Relaxed surfaces of Pt8Ge6AlSn (Pm)

Miller indices refer to the conventional cell with roughly a = 11.6 Å, b = 3.7 Å, c = 6.2 Å, beta = 90.4°. A slab's termination, or an adsorbate's site, needn't be the most stable one. Unless it was free, the lattice is the bulk crystal's, which may come from another functional.

A (011) slab (3 Al, 18 Ge, 24 Pt and 3 Sn atoms), relaxed in RPBE with the first 16 atoms held:
48
Lattice="7.3307 0 0 -0.0778 11.7588 0 0 0 23.0056" pbc="T T F"
Ge 2.891 3.998 10.414
Al 6.556 4.724 10.416
Ge 2.876 9.857 10.428
Sn 6.471 10.58 10.388
Pt 4.309 0.069 11.256
Pt 0.747 2.933 11.331
Pt 4.422 5.748 11.347
Pt 0.787 8.692 11.378
Pt 1.362 0.024 11.691
Pt 5.053 2.932 11.719
Pt 1.318 5.784 11.688
Pt 4.983 8.61 11.699
Ge 6.534 1.099 12.608
Ge 2.87 1.867 12.612
Ge 6.497 6.81 12.609
Ge 2.841 7.577 12.617
Sn 1.023 10.714 6.806
Ge 4.646 9.945 7.193
Ge 4.719 4.011 7.29
Al 1.056 4.819 7.702
Pt 6.191 0.065 8.113
Pt 2.578 2.899 8.229
Pt 2.517 8.824 8.21
Pt 6.825 8.835 8.245
Pt 6.187 5.866 8.273
Pt 6.872 2.985 8.434
Pt 3.146 11.718 8.433
Pt 3.211 5.818 8.469
Ge 1.053 1.056 9.197
Ge 4.705 7.756 9.204
Ge 4.735 1.836 9.265
Ge 1.014 7.059 9.277
Al 4.678 4.728 13.701
Sn 4.618 10.605 13.724
Ge 1.017 4.018 13.758
Ge 0.99 9.902 13.82
Pt 2.483 0.094 14.649
Pt 6.209 2.892 14.592
Pt 2.552 5.837 14.644
Pt 6.228 8.589 14.564
Pt 6.928 0.027 14.796
Pt 3.19 2.952 14.789
Pt 6.808 5.769 14.835
Pt 3.094 8.661 14.811
Ge 4.714 1.139 15.776
Ge 1.021 1.9 15.839
Ge 4.657 6.814 15.754
Ge 0.967 7.625 15.837

A (011) slab with O added as an adsorbate (3 Al, 18 Ge, 1 O, 24 Pt and 3 Sn atoms), relaxed in RPBE with the first 24 atoms held:
49
Lattice="7.3307 0 0 -0.0778 11.7588 0 0 0 23.0056" pbc="T T F"
Ge 1.021 1.9 5.917
Ge 0.967 7.625 5.918
Ge 4.714 1.139 5.98
Ge 4.657 6.814 6.002
Pt 6.808 5.769 6.921
Pt 3.094 8.661 6.944
Pt 6.928 0.027 6.959
Pt 3.19 2.952 6.967
Pt 2.483 0.094 7.106
Pt 2.552 5.837 7.111
Pt 6.209 2.892 7.164
Pt 6.228 8.589 7.191
Ge 0.99 9.902 7.935
Ge 1.017 4.018 7.998
Sn 4.618 10.605 8.031
Al 4.678 4.728 8.055
Ge 6.534 1.099 9.148
Ge 2.87 1.867 9.143
Ge 6.497 6.81 9.147
Ge 2.841 7.577 9.138
Pt 5.053 2.932 10.037
Pt 1.362 0.024 10.065
Pt 1.318 5.784 10.068
Pt 4.983 8.61 10.057
Pt 0.777 8.659 10.155
Pt 0.764 2.92 10.262
Pt 4.459 5.785 10.306
Pt 4.368 0.135 10.41
Ge 2.901 4.033 11.17
Al 6.561 4.68 11.233
Ge 2.845 9.962 11.165
Sn 6.481 10.492 11.273
Ge 1.065 0.986 12.52
Ge 0.994 6.99 12.489
Ge 4.698 7.727 12.52
Ge 4.787 1.958 12.665
Pt 6.999 2.992 13.076
Pt 3.155 5.767 13.083
Pt 3.185 11.74 13.249
Pt 2.587 2.917 13.337
Pt 6.239 5.822 13.357
Pt 6.846 8.823 13.438
Pt 2.508 8.854 13.373
Pt 6.194 0.025 13.536
Al 0.955 4.732 14.332
Ge 4.643 9.917 14.454
Sn 1.036 10.708 14.881
Ge 3.514 4.54 15.33
O 1.774 4.785 15.896

A (011) slab with O added as an adsorbate (3 Al, 18 Ge, 1 O, 24 Pt and 3 Sn atoms), relaxed in RPBE with the first 24 atoms held:
49
Lattice="7.3307 0 0 -0.0778 11.7588 0 0 0 23.0056" pbc="T T F"
Ge 1.021 1.9 5.917
Ge 0.967 7.625 5.918
Ge 4.714 1.139 5.98
Ge 4.657 6.814 6.002
Pt 6.808 5.769 6.921
Pt 3.094 8.661 6.944
Pt 6.928 0.027 6.959
Pt 3.19 2.952 6.967
Pt 2.483 0.094 7.106
Pt 2.552 5.837 7.111
Pt 6.209 2.892 7.164
Pt 6.228 8.589 7.191
Ge 0.99 9.902 7.935
Ge 1.017 4.018 7.998
Sn 4.618 10.605 8.031
Al 4.678 4.728 8.055
Ge 6.534 1.099 9.148
Ge 2.87 1.867 9.143
Ge 6.497 6.81 9.147
Ge 2.841 7.577 9.138
Pt 5.053 2.932 10.037
Pt 1.362 0.024 10.065
Pt 1.318 5.784 10.068
Pt 4.983 8.61 10.057
Pt 0.77 8.664 10.148
Pt 0.768 2.924 10.328
Pt 4.378 0.133 10.429
Pt 4.475 5.761 10.353
Ge 2.826 9.979 11.181
Ge 2.884 4.069 11.262
Al 6.545 4.615 11.347
Sn 6.491 10.491 11.297
Ge 4.695 1.896 12.443
Ge 0.99 7.07 12.417
Ge 1.021 1.129 12.459
Ge 4.67 7.784 12.511
Pt 3.11 11.748 13.233
Pt 3.153 5.848 13.251
Pt 2.661 2.946 13.449
Pt 6.68 2.967 13.421
Pt 6.191 5.902 13.429
Pt 2.486 8.875 13.398
Pt 6.2 0.083 13.534
Pt 6.808 8.851 13.474
Al 1.033 4.968 14.274
Ge 4.682 4.187 14.529
Ge 4.618 9.986 14.454
Sn 1.016 10.778 14.868
O 1.048 3.373 14.991

A (011) slab (3 Al, 18 Ge, 24 Pt and 3 Sn atoms), relaxed in RPBE with the first 24 atoms held:
48
Lattice="7.3307 0 0 -0.0778 11.7588 0 0 0 23.0056" pbc="T T F"
Ge 1.021 1.9 5.917
Ge 0.967 7.625 5.918
Ge 4.714 1.139 5.98
Ge 4.657 6.814 6.002
Pt 6.808 5.769 6.921
Pt 3.094 8.661 6.944
Pt 6.928 0.027 6.959
Pt 3.19 2.952 6.967
Pt 2.483 0.094 7.106
Pt 2.552 5.837 7.111
Pt 6.209 2.892 7.164
Pt 6.228 8.589 7.191
Ge 0.99 9.902 7.935
Ge 1.017 4.018 7.998
Sn 4.618 10.605 8.031
Al 4.678 4.728 8.055
Ge 6.534 1.099 9.148
Ge 2.87 1.867 9.143
Ge 6.497 6.81 9.147
Ge 2.841 7.577 9.138
Pt 5.053 2.932 10.037
Pt 1.362 0.024 10.065
Pt 1.318 5.784 10.068
Pt 4.983 8.61 10.057
Pt 0.772 8.661 10.154
Pt 0.758 2.931 10.299
Pt 4.444 5.781 10.306
Pt 4.365 0.115 10.406
Ge 2.897 4.054 11.2
Ge 2.825 9.966 11.184
Al 6.543 4.675 11.261
Sn 6.489 10.493 11.291
Ge 1.017 7.09 12.424
Ge 1.048 1.041 12.535
Ge 4.742 1.866 12.477
Ge 4.695 7.799 12.547
Pt 6.894 2.997 13.241
Pt 3.226 5.834 13.215
Pt 3.162 11.74 13.256
Pt 2.568 2.935 13.384
Pt 6.186 5.881 13.392
Pt 2.505 8.881 13.415
Pt 6.193 0.053 13.542
Pt 6.841 8.848 13.477
Al 1.061 4.842 13.962
Ge 4.712 4.039 14.414
Ge 4.632 9.975 14.505
Sn 1.03 10.732 14.906

A (011) slab with CO added as an adsorbate (3 Al, 1 C, 18 Ge, 1 O, 24 Pt and 3 Sn atoms), relaxed in RPBE with the first 24 atoms held:
50
Lattice="7.3307 0 0 -0.0778 11.7588 0 0 0 23.0056" pbc="T T F"
Sn 1.023 10.714 5.556
Ge 4.646 9.945 5.943
Ge 4.719 4.011 6.04
Al 1.056 4.819 6.452
Pt 6.191 0.065 6.863
Pt 2.578 2.899 6.979
Pt 6.187 5.866 7.023
Pt 2.517 8.824 6.96
Pt 6.825 8.835 6.995
Pt 6.872 2.985 7.184
Pt 3.211 5.818 7.219
Pt 3.146 11.718 7.183
Ge 1.053 1.056 7.947
Ge 4.735 1.836 8.015
Ge 1.014 7.059 8.027
Ge 4.705 7.756 7.954
Sn 6.471 10.58 9.138
Ge 2.891 3.998 9.164
Al 6.556 4.724 9.166
Ge 2.876 9.857 9.178
Pt 4.309 0.069 10.006
Pt 0.747 2.933 10.081
Pt 4.422 5.748 10.097
Pt 0.787 8.692 10.128
Pt 1.355 0.02 10.277
Pt 4.999 2.944 10.336
Pt 1.322 5.791 10.279
Pt 4.927 8.601 10.33
Ge 6.546 1.173 11.229
Ge 6.53 6.855 11.219
Ge 2.871 1.765 11.283
Ge 2.855 7.516 11.435
Al 4.651 4.694 12.381
Sn 4.627 10.52 12.427
Ge 1.016 3.963 12.457
Ge 1.015 9.829 12.55
Pt 2.465 0.069 13.235
Pt 6.279 8.51 13.196
Pt 6.182 2.851 13.264
Pt 6.932 0 13.4
Pt 6.778 5.697 13.438
Pt 2.515 5.783 13.355
Pt 3.184 2.908 13.456
Pt 3.201 8.57 13.809
Ge 4.719 1.097 14.424
Ge 1.006 1.858 14.487
Ge 4.643 6.453 14.6
Ge 0.865 7.472 14.57
C 3.443 9.298 15.57
O 3.557 9.714 16.642

A (011) slab with CO added as an adsorbate (3 Al, 1 C, 18 Ge, 1 O, 24 Pt and 3 Sn atoms), relaxed in RPBE with the first 24 atoms held:
50
Lattice="7.3307 0 0 -0.0778 11.7588 0 0 0 23.0056" pbc="T T F"
Ge 1.021 1.9 5.917
Ge 0.967 7.625 5.918
Ge 4.714 1.139 5.98
Ge 4.657 6.814 6.002
Pt 6.808 5.769 6.921
Pt 3.094 8.661 6.944
Pt 6.928 0.027 6.959
Pt 3.19 2.952 6.967
Pt 2.483 0.094 7.106
Pt 2.552 5.837 7.111
Pt 6.209 2.892 7.164
Pt 6.228 8.589 7.191
Ge 0.99 9.902 7.935
Ge 1.017 4.018 7.998
Sn 4.618 10.605 8.031
Al 4.678 4.728 8.055
Ge 6.534 1.099 9.148
Ge 2.87 1.867 9.143
Ge 6.497 6.81 9.147
Ge 2.841 7.577 9.138
Pt 5.053 2.932 10.037
Pt 1.362 0.024 10.065
Pt 1.318 5.784 10.068
Pt 4.983 8.61 10.057
Pt 0.779 8.67 10.152
Pt 0.775 2.936 10.328
Pt 4.417 5.762 10.308
Pt 4.374 0.126 10.407
Al 6.541 4.708 11.209
Ge 2.83 9.985 11.184
Ge 2.898 4.025 11.341
Sn 6.486 10.496 11.29
Ge 1.036 7.17 12.39
Ge 1.018 1.079 12.483
Ge 4.707 1.903 12.471
Ge 4.676 7.861 12.526
Pt 3.212 0.017 13.222
Pt 6.865 3.053 13.179
Pt 3.254 5.867 13.207
Pt 6.193 5.968 13.323
Pt 2.497 8.934 13.433
Pt 6.162 0.097 13.518
Pt 6.826 8.884 13.489
Pt 2.567 2.946 13.756
Al 1.047 4.935 13.851
Ge 4.842 4.198 14.493
Ge 4.627 10.016 14.509
Sn 0.985 10.763 14.898
C 2.333 2.478 15.604
O 2.228 2.265 16.736

A (011) slab (3 Al, 18 Ge, 24 Pt and 3 Sn atoms), relaxed in RPBE with the first 24 atoms held:
48
Lattice="7.3307 0 0 -0.0778 11.7588 0 0 0 23.0056" pbc="T T F"
Sn 1.023 10.714 5.556
Ge 4.646 9.945 5.943
Ge 4.719 4.011 6.04
Al 1.056 4.819 6.452
Pt 6.191 0.065 6.863
Pt 2.578 2.899 6.979
Pt 6.187 5.866 7.023
Pt 2.517 8.824 6.96
Pt 6.825 8.835 6.995
Pt 6.872 2.985 7.184
Pt 3.211 5.818 7.219
Pt 3.146 11.718 7.183
Ge 1.053 1.056 7.947
Ge 4.735 1.836 8.015
Ge 1.014 7.059 8.027
Ge 4.705 7.756 7.954
Sn 6.471 10.58 9.138
Ge 2.891 3.998 9.164
Al 6.556 4.724 9.166
Ge 2.876 9.857 9.178
Pt 4.309 0.069 10.006
Pt 0.747 2.933 10.081
Pt 4.422 5.748 10.097
Pt 0.787 8.692 10.128
Pt 1.355 0.027 10.29
Pt 1.301 5.761 10.26
Pt 4.944 8.611 10.322
Pt 4.997 2.954 10.35
Ge 6.551 1.197 11.24
Ge 6.532 6.874 11.238
Ge 2.874 1.754 11.306
Ge 2.849 7.488 11.284
Al 4.694 4.741 12.43
Sn 4.647 10.612 12.442
Ge 1.036 4.01 12.482
Ge 1 9.882 12.546
Pt 6.222 8.579 13.232
Pt 2.493 0.074 13.345
Pt 6.211 2.898 13.286
Pt 2.558 5.833 13.343
Pt 6.956 0.057 13.419
Pt 3.211 2.928 13.45
Pt 6.83 5.787 13.475
Pt 3.121 8.643 13.456
Ge 4.742 1.143 14.471
Ge 1.042 1.897 14.521
Ge 4.682 6.809 14.454
Ge 0.981 7.622 14.516
